Relaxed structures from a DFT study of a C dangling bond (backed by three Si) near the interface of SiO2 on the polar faces of 4H-SiC (model 3)

They can include metastable forms and reference structures, such as a clean host or a free molecule. Learned potentials proposed many of the starting structures, and made any amorphous part.

A reaction's end (C91H9O62Si119, net moment 1 μB), relaxed in HSE06:
281
Lattice="11.0972 0 0 -0.4268 11.089 0 -0.2774 0.1456 26.3739" pbc="T T T"
C 4.116 4.489 0.606
C 3.259 7.491 0.598
C 8.025 0.789 0.677
C 5.023 1.531 0.711
C 10.125 3.016 0.741
C 7.139 3.776 0.667
C 5.499 9.649 0.685
C 0.033 0.059 0.759
C 1.952 2.187 0.764
C 1.148 5.223 0.754
C 9.292 5.972 0.799
C 0.327 8.178 0.805
C 8.51 8.981 0.818
C 2.405 10.417 0.841
C 6.296 6.72 0.944
Si 9.764 1.267 1.283
Si 6.734 2.034 1.308
Si 3.708 2.751 1.251
Si 8.846 4.248 1.33
Si 5.839 4.968 1.307
Si 2.862 5.741 1.269
Si 4.986 7.959 1.311
Si 4.181 10.89 1.29
Si 0.721 3.5 1.351
Si -0.108 6.46 1.378
Si 8.037 7.213 1.364
Si 2.02 8.666 1.388
Si 10.224 9.451 1.419
Si 7.17 10.182 1.369
Si 1.619 0.548 1.634
C 9.725 1.278 3.206
C 6.725 2.025 3.199
C 3.718 2.763 3.174
C 0.743 3.501 3.24
C 8.851 4.24 3.221
C 5.853 4.973 3.206
C 2.882 5.731 3.18
C 4.998 7.949 3.215
C 7.163 10.162 3.242
C 4.163 10.891 3.204
C -0.1 6.462 3.26
C 8.019 7.219 3.251
C 2.034 8.67 3.271
C 10.174 9.43 3.293
C 1.61 0.545 3.422
Si 6.298 0.3 3.847
Si 8.435 2.511 3.84
Si 5.432 3.252 3.827
Si 2.455 4.004 3.834
Si 7.572 5.475 3.843
Si 4.58 6.216 3.835
Si 3.34 1.051 3.893
Si 0.306 1.795 3.913
Si 10.561 4.739 3.867
Si 1.609 6.946 3.876
Si 9.728 7.7 3.891
Si 6.718 8.434 3.854
Si 3.735 9.176 3.873
Si 8.875 10.654 3.877
Si 0.763 9.889 3.954
C 6.299 0.295 5.74
C 8.435 2.513 5.737
C 5.44 3.255 5.724
C 2.461 4.002 5.735
C 7.575 5.476 5.737
C 4.585 6.217 5.73
C 6.719 8.429 5.745
C 3.327 1.047 5.776
C 0.318 1.789 5.79
C 10.57 4.741 5.758
C 1.611 6.952 5.766
C 9.72 7.697 5.777
C 3.736 9.177 5.764
C 0.759 9.902 5.824
C 8.866 10.648 5.767
Si 5.864 4.984 6.35
Si 1.609 0.555 6.408
Si 9.711 1.286 6.385
Si 6.722 2.022 6.351
Si 3.74 2.775 6.372
Si 0.756 3.516 6.387
Si 8.862 4.244 6.358
Si 2.887 5.722 6.377
Si -0.095 6.466 6.392
Si 8.006 7.201 6.369
Si 5.012 7.937 6.373
Si 2.039 8.67 6.415
Si 10.142 9.417 6.417
Si 7.154 10.149 6.372
Si 4.171 10.896 6.386
C 6.721 2.018 8.231
C 8.872 4.248 8.237
C 5.862 4.985 8.234
C 1.605 0.555 8.299
C 9.716 1.28 8.258
C 3.733 2.773 8.251
C 0.762 3.514 8.274
C 2.883 5.725 8.266
C -0.089 6.476 8.28
C 8.014 7.203 8.25
C 5.009 7.933 8.259
C 2.035 8.675 8.301
C 10.145 9.42 8.305
C 7.157 10.14 8.257
C 4.163 10.892 8.265
Si 7.156 3.753 8.832
Si 10.989 0.059 8.931
Si 8.008 0.782 8.861
Si 5.003 1.537 8.871
Si 2.041 2.284 8.919
Si 10.147 3.003 8.873
Si 4.152 4.489 8.887
Si 1.181 5.24 8.913
Si 9.3 5.98 8.879
Si 6.308 6.712 8.865
Si 3.306 7.438 8.923
Si 0.329 8.197 8.947
Si 8.443 8.915 8.92
Si 5.445 9.657 8.883
Si 2.458 10.403 8.917
C 8.003 0.769 10.73
C 10.149 2.993 10.749
C 7.161 3.755 10.693
C 6.318 6.716 10.74
C -0.115 0.067 10.839
C 4.993 1.536 10.752
C 2.045 2.291 10.825
C 4.144 4.49 10.777
C 1.176 5.243 10.809
C 9.319 5.985 10.761
C 3.298 7.434 10.83
C 8.455 8.905 10.831
C 5.442 9.65 10.766
C 2.455 10.408 10.809
C 0.337 8.212 10.864
Si 6.721 2.022 11.274
Si 8.88 4.248 11.301
Si 5.874 4.986 11.297
Si 1.606 0.561 11.435
Si 9.666 1.294 11.423
Si 0.738 3.518 11.407
Si 8.023 7.159 11.431
Si 5.023 7.919 11.385
Si 7.154 10.139 11.382
Si 4.172 10.893 11.388
Si 3.761 2.781 11.466
Si 2.871 5.703 11.473
Si -0.086 6.48 11.46
Si 2.05 8.699 11.49
Si 10.149 9.439 11.512
C 6.716 2.001 13.082
C 8.908 4.259 13.121
C 5.856 4.992 13.11
C 1.607 0.596 13.315
C 9.61 1.307 13.347
C 0.709 3.525 13.285
C 5.03 7.885 13.256
C 7.142 10.113 13.254
C 4.193 10.888 13.27
C 3.797 2.787 13.443
C 2.864 5.681 13.429
C -0.061 6.494 13.377
C 8.028 7.109 13.354
C 2.084 8.729 13.424
C 10.156 9.466 13.469
Si 6.328 0.338 13.766
Si 0.239 1.802 13.832
Si 8.282 2.661 13.845
Si 6.742 8.354 13.832
Si 3.362 1.029 13.912
Si 5.651 3.306 13.875
Si 10.513 4.766 13.879
Si 7.537 5.268 13.866
Si 4.633 6.143 13.853
Si 2.389 3.918 14.032
Si 1.651 7.003 14.03
Si 9.715 7.689 14.005
Si 3.86 9.166 13.955
Si 8.779 10.665 13.988
Si 0.809 10 14.06
C 7.164 3.735 15.087
O 6.463 0.564 15.38
O 0.092 1.872 15.443
O 3.422 0.845 15.533
O 10.205 4.835 15.508
O 4.856 5.941 15.462
H 9.696 7.66 15.486
O 6.712 8.25 15.456
O 4.238 9.144 15.584
O 8.464 10.675 15.621
O 2.049 3.638 15.662
O 1.771 7.205 15.666
O 1.013 10.253 15.704
H 7.167 3.73 16.172
Si 7.12 11.099 16.442
Si 1.013 2.652 16.507
Si 5.558 8.742 16.477
Si 2.397 0.173 16.586
Si 10.513 4.887 17.092
Si 4.712 6.048 17.057
Si 1.863 6.761 17.219
O 1.704 1.453 17.324
O 6.308 9.946 17.261
O 7.931 1.184 17.462
O 0.003 3.434 17.497
O 0.591 5.873 17.486
O 3.179 5.883 17.476
O 5.221 7.53 17.49
O 5.507 4.857 17.778
O 2.716 10.532 17.804
O 9.327 5.497 18.016
O 1.823 7.849 18.412
Si 7.616 1.662 18.95
O 7.042 3.169 18.975
Si 5.732 4.091 19.179
Si 9.634 6.26 19.442
O 10.513 7.64 19.428
Si 2.589 10.52 19.417
O 4.478 3.157 19.597
O 6.544 0.679 19.676
Si 0.913 8.213 19.715
O 9.002 1.616 19.785
O 1.166 9.822 19.832
O 3.841 9.603 19.909
O 3.073 0.928 20.05
O 8.187 6.663 20.018
O 5.99 5.203 20.318
O 10.434 5.152 20.331
O 5.888 7.848 20.543
Si 3.853 2.176 20.734
Si 6.782 6.526 20.793
Si 4.782 8.925 21.039
O 1.364 7.619 21.162
Si 6.283 0.601 21.284
Si 9.051 1.698 21.392
O 5.028 1.541 21.651
O 2.934 3.063 21.712
O 5.587 10.16 21.732
O 9.424 3.194 21.83
Si 10.379 4.491 21.803
O 10.11 0.659 22.015
O 7.597 1.247 21.971
O 3.809 8.134 22.047
O 2.781 5.708 22.128
Si 2.46 7.288 22.307
O 0.709 4.12 22.431
O 7.123 6.313 22.366
Si 2.308 4.241 22.616
O 9.693 5.6 22.736
O 8.825 9.596 23.276
Si 8.293 5.95 23.415
Si 9.502 11.056 23.455
O 1.992 7.645 23.855
O -0.13 11.079 24.129
O 2.738 4.12 24.189
O 8.634 7.239 24.308
O 7.907 4.768 24.424
Si 8.092 8.728 24.426
O 8.977 0.784 24.462
O 6.487 8.718 24.491
O 5.311 4.183 24.603
O 7.091 2.409 24.68
H 6.13 6.456 24.73
O 3.97 9.086 24.698
O 5.885 11.139 24.701
O 3.967 6.378 24.758
Si 3.91 4.797 25.106
Si 3.133 7.737 25.059
Si 7.555 0.983 25.201
Si 6.788 3.884 25.178
Si 5.378 9.684 25.202
H 6.406 6.502 25.422
Si 0.821 0.41 25.583
O 1.365 1.976 25.739
O 8.583 9.381 25.812
O 1.738 10.56 25.808
H 4.749 1.659 25.987
H 9.882 3.189 26.017
H 0.813 5.358 26.03
H 9.048 6.138 26.084
H 0.048 8.338 26.083

A reaction's end (C91H9O62Si119, net moment 1 μB), relaxed in HSE06:
281
Lattice="11.0972 0 0 -0.4268 11.089 0 -0.2774 0.1456 26.3739" pbc="T T T"
C 4.107 4.492 0.618
C 3.256 7.493 0.606
C 8.021 0.792 0.683
C 5.018 1.531 0.716
C 10.12 3.016 0.743
C 7.129 3.773 0.683
C 5.494 9.65 0.695
C 0.028 0.059 0.763
C 1.947 2.186 0.766
C 1.142 5.224 0.758
C 9.285 5.973 0.804
C 6.297 6.716 0.775
C 0.323 8.177 0.808
C 8.503 8.982 0.825
C 2.4 10.417 0.847
Si 9.761 1.268 1.287
Si 6.728 2.034 1.318
Si 3.703 2.752 1.256
Si 8.84 4.247 1.333
Si 5.837 4.984 1.311
Si 2.853 5.743 1.276
Si 4.997 7.946 1.313
Si 4.175 10.89 1.298
Si 0.716 3.501 1.353
Si -0.116 6.46 1.381
Si 8.017 7.208 1.359
Si 2.016 8.665 1.393
Si 10.219 9.45 1.422
Si 7.166 10.185 1.376
Si 1.615 0.548 1.637
C 9.721 1.278 3.209
C 6.72 2.025 3.206
C 3.714 2.763 3.178
C 0.739 3.501 3.242
C 8.847 4.239 3.225
C 5.85 4.981 3.2
C 2.876 5.732 3.186
C 8.008 7.218 3.241
C 5 7.944 3.208
C 7.159 10.164 3.247
C 4.16 10.89 3.209
C -0.106 6.462 3.262
C 2.031 8.669 3.274
C 10.17 9.429 3.295
C 1.607 0.545 3.425
Si 8.432 2.511 3.843
Si 5.429 3.257 3.826
Si 2.451 4.003 3.837
Si 7.568 5.476 3.843
Si 4.576 6.217 3.837
Si 6.294 0.3 3.852
Si 3.337 1.05 3.896
Si 0.303 1.795 3.915
Si 10.557 4.738 3.869
Si 1.603 6.946 3.879
Si 9.718 7.698 3.887
Si 6.715 8.434 3.855
Si 3.735 9.171 3.87
Si 8.872 10.654 3.88
Si 0.76 9.888 3.956
C 6.297 0.295 5.744
C 8.433 2.512 5.739
C 5.438 3.256 5.723
C 2.458 4.001 5.738
C 7.573 5.476 5.737
C 4.582 6.217 5.732
C 6.716 8.428 5.746
C 3.325 1.046 5.779
C 0.316 1.788 5.792
C 10.568 4.74 5.76
C 1.607 6.951 5.769
C 9.716 7.696 5.775
C 3.735 9.174 5.762
C 0.757 9.901 5.826
C 8.864 10.648 5.769
Si 1.607 0.554 6.41
Si 9.709 1.285 6.387
Si 6.72 2.022 6.352
Si 3.738 2.775 6.372
Si 0.754 3.515 6.389
Si 8.86 4.244 6.359
Si 5.862 4.984 6.351
Si 2.884 5.722 6.379
Si -0.099 6.466 6.392
Si 8.004 7.201 6.37
Si 5.01 7.936 6.374
Si 2.038 8.67 6.415
Si 10.139 9.416 6.417
Si 7.152 10.149 6.373
Si 4.169 10.894 6.387
C 6.72 2.018 8.232
C 8.871 4.248 8.238
C 5.861 4.985 8.236
C 1.604 0.554 8.301
C 9.715 1.279 8.26
C 3.732 2.772 8.252
C 0.761 3.513 8.275
C 2.882 5.724 8.267
C -0.091 6.475 8.28
C 8.013 7.202 8.251
C 5.008 7.933 8.261
C 2.035 8.674 8.301
C 10.144 9.419 8.305
C 7.156 10.139 8.258
C 4.162 10.891 8.266
Si 7.155 3.752 8.833
Si 10.988 0.057 8.932
Si 8.008 0.781 8.861
Si 5.002 1.536 8.871
Si 2.04 2.283 8.92
Si 10.146 3.002 8.874
Si 4.151 4.489 8.887
Si 1.18 5.239 8.913
Si 9.299 5.979 8.88
Si 6.308 6.711 8.866
Si 3.306 7.438 8.923
Si 0.329 8.196 8.947
Si 8.442 8.914 8.921
Si 5.444 9.656 8.884
Si 2.457 10.402 8.918
C 8.003 0.768 10.73
C 7.162 3.754 10.693
C 6.318 6.715 10.741
C -0.114 0.065 10.84
C 4.994 1.534 10.752
C 2.046 2.289 10.825
C 10.149 2.991 10.75
C 4.145 4.489 10.778
C 1.176 5.242 10.809
C 9.319 5.983 10.761
C 3.299 7.433 10.83
C 8.456 8.904 10.831
C 5.443 9.649 10.766
C 2.456 10.406 10.811
C 0.337 8.21 10.864
Si 6.722 2.02 11.275
Si 8.881 4.247 11.302
Si 5.875 4.985 11.297
Si 1.607 0.56 11.435
Si 9.666 1.293 11.424
Si 0.739 3.516 11.406
Si 8.024 7.157 11.431
Si 5.024 7.918 11.384
Si 7.155 10.137 11.382
Si 4.173 10.891 11.389
Si 3.762 2.779 11.466
Si 2.872 5.702 11.472
Si -0.085 6.479 11.46
Si 2.051 8.697 11.491
Si 10.15 9.438 11.512
C 6.718 1.999 13.082
C 8.911 4.258 13.122
C 5.859 4.99 13.11
C 1.61 0.594 13.316
C 9.612 1.305 13.347
C 0.712 3.522 13.284
C 5.032 7.884 13.255
C 7.144 10.111 13.254
C 4.196 10.886 13.271
C 3.799 2.785 13.442
C 2.866 5.679 13.428
C -0.058 6.492 13.376
C 8.03 7.108 13.354
C 2.086 8.726 13.425
C 10.159 9.464 13.47
Si 6.331 0.337 13.767
Si 0.241 1.8 13.833
Si 8.284 2.659 13.846
Si 4.636 6.142 13.849
Si 6.745 8.353 13.831
Si 3.365 1.027 13.911
Si 5.653 3.305 13.875
Si 10.518 4.765 13.878
Si 7.539 5.266 13.866
Si 2.392 3.916 14.031
Si 1.653 7.001 14.03
Si 9.717 7.686 14.005
Si 3.862 9.164 13.956
Si 8.782 10.663 13.988
Si 0.811 9.998 14.061
C 7.166 3.734 15.087
O 6.467 0.561 15.381
O 0.096 1.869 15.443
O 3.427 0.844 15.533
O 10.221 4.833 15.509
O 4.858 5.943 15.458
H 9.698 7.656 15.486
O 6.716 8.249 15.454
O 4.241 9.139 15.585
O 8.468 10.671 15.621
O 2.054 3.635 15.661
O 1.773 7.2 15.667
O 1.02 10.249 15.705
H 7.17 3.729 16.172
Si 7.124 11.095 16.442
Si 1.02 2.648 16.506
Si 5.563 8.738 16.478
Si 2.403 0.171 16.585
Si 10.529 4.883 17.092
Si 4.72 6.043 17.052
Si 1.873 6.76 17.221
O 1.709 1.449 17.323
O 6.31 9.943 17.262
O 7.938 1.178 17.463
O 0.013 3.429 17.5
O 0.606 5.867 17.497
O 3.189 5.882 17.476
O 5.231 7.523 17.49
O 5.513 4.843 17.761
O 2.725 10.536 17.805
O 9.342 5.491 18.011
O 1.837 7.852 18.413
Si 7.623 1.657 18.951
O 7.049 3.164 18.972
Si 5.74 4.088 19.167
Si 9.628 6.284 19.423
O 10.525 7.651 19.413
Si 2.591 10.532 19.418
O 4.487 3.161 19.599
O 6.552 0.674 19.678
Si 0.923 8.22 19.711
O 9.009 1.612 19.786
O 1.17 9.83 19.828
O 8.166 6.727 19.921
O 3.841 9.617 19.917
O 3.072 0.94 20.051
O 6.001 5.215 20.29
O 10.381 5.195 20.371
O 5.875 7.855 20.535
Si 3.862 2.181 20.737
Si 6.795 6.546 20.74
Si 4.779 8.934 21.043
O 1.367 7.628 21.163
Si 6.29 0.599 21.286
Si 9.055 1.699 21.393
O 5.035 1.539 21.649
O 2.957 3.072 21.725
O 5.594 10.16 21.739
O 9.42 3.195 21.831
Si 10.368 4.497 21.826
O 10.116 0.664 22.022
O 7.604 1.245 21.974
O 2.787 5.716 22.127
O 3.808 8.145 22.055
O 7.208 6.314 22.287
Si 2.461 7.295 22.309
O 0.718 4.116 22.399
Si 2.312 4.249 22.614
O 9.712 5.555 22.834
O 8.787 9.62 23.281
Si 8.286 5.965 23.427
Si 9.496 11.065 23.462
O 1.995 7.64 23.86
O -0.136 11.064 24.136
O 2.718 4.143 24.195
H 6.043 6.521 24.231
O 8.63 7.26 24.308
Si 8.077 8.741 24.438
O 8.987 0.808 24.472
O 7.83 4.841 24.471
O 6.47 8.69 24.532
O 5.286 4.171 24.627
O 7.103 2.425 24.682
O 3.963 9.095 24.707
O 5.904 11.133 24.699
O 3.98 6.386 24.781
Si 3.893 4.802 25.122
Si 3.13 7.743 25.07
Si 7.561 0.994 25.207
Si 6.764 3.885 25.202
Si 5.37 9.691 25.216
Si 0.816 0.405 25.588
O 1.361 1.972 25.741
O 8.569 9.399 25.819
O 1.734 10.557 25.813
H 4.745 1.658 25.992
H 9.878 3.188 26.02
H 0.808 5.361 26.034
H 9.04 6.136 26.089
H 6.045 6.855 26.05
H 0.046 8.337 26.086

A reaction's end (C91H7O62Si119, net moment 1 μB), relaxed in HSE06:
279
Lattice="11.0972 0 0 -0.4268 11.089 0 -0.2774 0.1456 26.3739" pbc="T T T"
C 4.111 4.493 0.608
C 3.265 7.487 0.592
C 8.027 0.789 0.68
C 5.022 1.527 0.707
C 10.123 3.014 0.737
C 7.129 3.764 0.679
C 5.5 9.65 0.689
C 0.031 0.056 0.757
C 1.949 2.183 0.752
C 1.148 5.222 0.752
C 9.292 5.968 0.793
C 0.326 8.175 0.799
C 8.508 8.983 0.816
C 2.404 10.414 0.838
C 6.295 6.715 0.915
Si 3.705 2.751 1.242
Si 9.766 1.266 1.284
Si 6.731 2.027 1.314
Si 0.72 3.499 1.345
Si 8.841 4.245 1.326
Si 5.835 4.969 1.301
Si 2.86 5.742 1.27
Si 8.033 7.21 1.344
Si 4.989 7.955 1.309
Si 4.179 10.888 1.289
Si -0.11 6.457 1.374
Si 2.022 8.661 1.379
Si 10.224 9.449 1.415
Si 7.17 10.183 1.374
Si 1.619 0.546 1.628
C 9.724 1.277 3.205
C 6.722 2.021 3.202
C 3.715 2.761 3.168
C 0.742 3.5 3.235
C 8.849 4.238 3.218
C 5.852 4.976 3.201
C 2.88 5.732 3.18
C 8.015 7.218 3.238
C 4.998 7.947 3.212
C 7.161 10.163 3.244
C 4.162 10.89 3.203
C -0.102 6.46 3.255
C 2.034 8.668 3.264
C 10.172 9.428 3.289
C 1.609 0.545 3.417
Si 6.296 0.298 3.849
Si 8.434 2.51 3.838
Si 5.43 3.252 3.822
Si 2.454 4.003 3.83
Si 7.57 5.476 3.837
Si 4.578 6.216 3.833
Si 6.717 8.433 3.85
Si 3.339 1.05 3.889
Si 0.306 1.795 3.91
Si 10.56 4.737 3.862
Si 1.606 6.945 3.873
Si 9.724 7.698 3.884
Si 3.734 9.174 3.868
Si 0.763 9.887 3.949
Si 8.874 10.653 3.876
C 6.297 0.294 5.74
C 8.433 2.512 5.735
C 5.438 3.255 5.72
C 2.459 4.002 5.732
C 7.574 5.476 5.732
C 4.583 6.217 5.728
C 6.718 8.428 5.742
C 3.326 1.046 5.773
C 0.317 1.789 5.787
C 10.569 4.74 5.754
C 1.609 6.952 5.763
C 9.718 7.696 5.771
C 3.735 9.175 5.76
C 0.758 9.902 5.82
C 8.866 10.648 5.765
Si 6.721 2.022 6.348
Si 5.862 4.984 6.347
Si 1.608 0.554 6.404
Si 9.71 1.285 6.383
Si 3.738 2.775 6.368
Si 0.755 3.515 6.384
Si 8.86 4.244 6.354
Si 2.885 5.722 6.374
Si -0.098 6.465 6.388
Si 8.005 7.201 6.366
Si 5.01 7.937 6.37
Si 2.037 8.67 6.411
Si 10.14 9.416 6.413
Si 7.153 10.148 6.369
Si 4.168 10.895 6.384
C 6.719 2.018 8.229
C 3.732 2.773 8.248
C 8.87 4.249 8.234
C 5.86 4.985 8.232
C 8.012 7.203 8.248
C 1.604 0.555 8.296
C 9.715 1.28 8.256
C 0.76 3.514 8.271
C 2.881 5.725 8.263
C -0.091 6.476 8.276
C 5.008 7.933 8.257
C 2.034 8.675 8.298
C 10.143 9.42 8.301
C 7.155 10.14 8.255
C 4.161 10.892 8.263
Si 7.154 3.753 8.829
Si 10.987 0.058 8.928
Si 8.007 0.782 8.858
Si 5.001 1.537 8.868
Si 2.039 2.284 8.916
Si 10.145 3.004 8.87
Si 4.151 4.49 8.884
Si 1.179 5.24 8.91
Si 9.298 5.98 8.876
Si 6.307 6.713 8.863
Si 3.305 7.439 8.92
Si 0.328 8.197 8.944
Si 8.442 8.915 8.917
Si 5.443 9.657 8.881
Si 2.456 10.403 8.915
C 8.001 0.77 10.727
C 4.991 1.536 10.749
C 10.147 2.993 10.747
C 7.16 3.756 10.69
C 6.316 6.716 10.738
C 10.981 0.067 10.836
C 2.043 2.291 10.822
C 4.142 4.491 10.775
C 1.174 5.244 10.807
C 9.317 5.985 10.759
C 3.296 7.434 10.827
C 8.454 8.905 10.828
C 5.441 9.651 10.764
C 2.453 10.408 10.807
C 0.335 8.212 10.861
Si 6.72 2.022 11.272
Si 8.879 4.248 11.3
Si 5.872 4.987 11.295
Si 1.604 0.562 11.433
Si 9.664 1.295 11.42
Si 0.737 3.519 11.405
Si 8.022 7.159 11.428
Si 5.022 7.919 11.383
Si 7.153 10.139 11.379
Si 4.17 10.893 11.385
Si 3.759 2.781 11.463
Si 2.87 5.704 11.47
Si -0.088 6.481 11.458
Si 2.049 8.7 11.488
Si 10.148 9.44 11.51
C 6.715 2.001 13.079
C 8.908 4.26 13.12
C 5.855 4.993 13.108
C 1.605 0.597 13.314
C 9.608 1.308 13.344
C 0.707 3.526 13.283
C 5.028 7.885 13.255
C 7.14 10.114 13.252
C 4.191 10.889 13.268
C 3.795 2.788 13.44
C 2.863 5.683 13.428
C -0.062 6.495 13.376
C 8.027 7.11 13.352
C 2.082 8.73 13.422
C 10.155 9.467 13.468
Si 6.326 0.339 13.762
Si 0.237 1.804 13.831
Si 8.28 2.662 13.843
Si 6.741 8.355 13.829
Si 3.36 1.03 13.909
Si 5.649 3.307 13.873
Si 10.512 4.768 13.88
Si 7.535 5.268 13.864
Si 4.633 6.143 13.853
Si 2.388 3.92 14.03
Si 1.651 7.005 14.029
Si 9.713 7.69 14.003
Si 3.858 9.166 13.954
Si 8.777 10.667 13.986
Si 0.807 10.002 14.059
C 7.162 3.736 15.085
O 6.456 0.562 15.376
O 0.088 1.878 15.442
O 3.421 0.848 15.531
O 10.206 4.842 15.51
O 4.857 5.936 15.462
H 9.694 7.661 15.485
O 6.712 8.252 15.453
O 4.236 9.144 15.583
O 8.46 10.68 15.619
O 2.048 3.642 15.66
O 1.772 7.208 15.666
O 1.013 10.256 15.703
H 7.165 3.729 16.17
Si 7.114 11.101 16.439
Si 1.011 2.658 16.505
Si 5.558 8.742 16.475
Si 2.395 0.178 16.585
Si 10.515 4.895 17.094
Si 4.714 6.045 17.058
Si 1.867 6.766 17.22
O 1.701 1.459 17.321
O 6.305 9.947 17.259
O 7.916 1.192 17.456
O 0.005 3.441 17.498
O 0.593 5.882 17.489
O 3.18 5.883 17.474
O 5.222 7.528 17.487
O 5.506 4.856 17.787
O 2.714 10.545 17.807
O 9.334 5.503 18.024
O 1.833 7.854 18.415
Si 7.612 1.66 18.949
O 7.045 3.17 18.988
Si 5.738 4.098 19.192
Si 9.634 6.279 19.444
O 10.524 7.65 19.43
Si 2.588 10.539 19.421
O 4.482 3.175 19.628
O 6.538 0.681 19.677
Si 0.925 8.221 19.719
O 9.004 1.591 19.772
O 1.171 9.83 19.836
O 3.843 9.627 19.911
O 8.186 6.7 19.999
O 3.071 0.945 20.058
O 6.01 5.216 20.322
O 10.412 5.181 20.361
O 5.88 7.865 20.505
Si 3.857 2.183 20.757
Si 6.784 6.556 20.777
Si 4.787 8.94 21.029
O 1.377 7.627 21.168
Si 6.289 0.602 21.287
Si 9.066 1.671 21.378
O 5.034 1.538 21.663
O 5.6 10.16 21.735
O 2.94 3.057 21.752
O 9.46 3.159 21.811
Si 10.368 4.484 21.816
O 10.117 0.626 22.006
O 7.61 1.243 21.968
O 3.823 8.145 22.041
O 2.816 5.707 22.088
Si 2.487 7.282 22.296
O 0.715 4.157 22.428
O 7.122 6.38 22.353
Si 2.314 4.264 22.618
O 9.637 5.523 22.79
O 8.743 9.624 23.282
Si 8.252 5.984 23.427
Si 9.495 11.048 23.457
O 2.043 7.59 23.86
O -0.133 11.034 24.128
O 2.713 4.205 24.202
O 8.675 7.264 24.297
Si 8.066 8.722 24.442
O 9.021 0.823 24.472
O 7.751 4.907 24.492
O 5.27 4.11 24.621
O 6.464 8.601 24.571
O 7.138 2.424 24.678
O 3.972 9.108 24.698
O 5.966 11.089 24.683
O 4.101 6.405 24.785
Si 3.92 4.824 25.114
Si 3.186 7.726 25.057
Si 7.589 0.987 25.201
Si 6.752 3.874 25.2
Si 5.394 9.662 25.213
Si 0.816 0.399 25.576
O 1.357 1.969 25.727
O 8.562 9.41 25.81
O 1.738 10.559 25.806
H 4.752 1.654 25.983
H 9.88 3.182 26.014
H 0.817 5.359 26.028
H 9.049 6.129 26.078
H 0.048 8.333 26.077
